Relaxed structures: Fm-3m NaBr(100) on P4/nmm BaHfN2(001)

1 cell of NaBr(100) on 1 of BaHfN2(001), with [01-1] along [100]; the film is strained by −1.0% and −1.0% in the plane and +0.6% along its normal. The learned potential PET-MAD placed the film on the substrate, for up to three pairs of terminations. DFT then relaxed up to 6 Å on each side of the interface, with the rest of the substrate held and the rest of the film rigid, and the same atoms of each slab alone.

The interface (6 Ba, 7 Br, 6 Hf, 12 N and 7 Na atoms), relaxed in r2SCAN+rVV10:
38
Lattice="4.1228 0 0 0 4.1228 0 0 0 57.6" pbc="T T F"
Ba 0.004 2.057 6.988
N 2.055 4.116 7.336
Hf 2.061 4.12 9.3
N 2.062 2.059 10.023
N 0 4.122 10.021
Hf 0.001 2.061 10.732
N 0 2.061 12.711
Ba 2.061 0 12.928
Ba 0 2.061 15.46
N 2.061 0 15.678
Hf 2.061 0 17.657
N 0 0 18.372
N 2.061 2.061 18.372
Hf 0 2.061 19.087
N 0 2.061 21.066
Ba 2.061 0 21.284
Ba 0 2.061 23.816
N 2.061 0 24.033
Hf 2.061 0 26.008
N 0 0 26.727
N 2.061 2.061 26.727
Hf 0 2.061 27.446
N 4.122 2.062 29.413
Ba 2.061 0 29.588
Na 4.121 2.061 32.246
Br 2.059 0 32.734
Br 4.119 2.062 35.552
Na 2.057 0 35.664
Br 2.058 0 38.569
Na 4.119 2.062 38.569
Na 2.058 0 41.532
Br 4.119 2.062 41.532
Br 2.058 0 44.495
Na 4.119 2.062 44.495
Br 4.119 2.059 47.439
Na 2.065 0.002 47.477
Na 4.122 2.058 50.349
Br 2.059 4.118 50.485

The strained slab of Fm-3m NaBr(100) alone (7 Br and 7 Na atoms), relaxed in r2SCAN+rVV10:
14
Lattice="4.1228 0 0 0 4.1228 0 0 0 32" pbc="T T F"
Br 2.076 4.102 7.049
Na 0.018 2.038 7.187
Na 2.059 4.122 10.046
Br 4.119 2.06 10.093
Na 0 2.061 13.035
Br 2.062 4.122 13.035
Br 0 2.061 15.999
Na 2.062 4.122 15.999
Na 0 2.061 18.962
Br 2.062 4.122 18.962
Na 2.069 0.001 21.944
Br 0.001 2.058 21.906
Na 0.003 2.057 24.815
Br 2.063 4.117 24.951
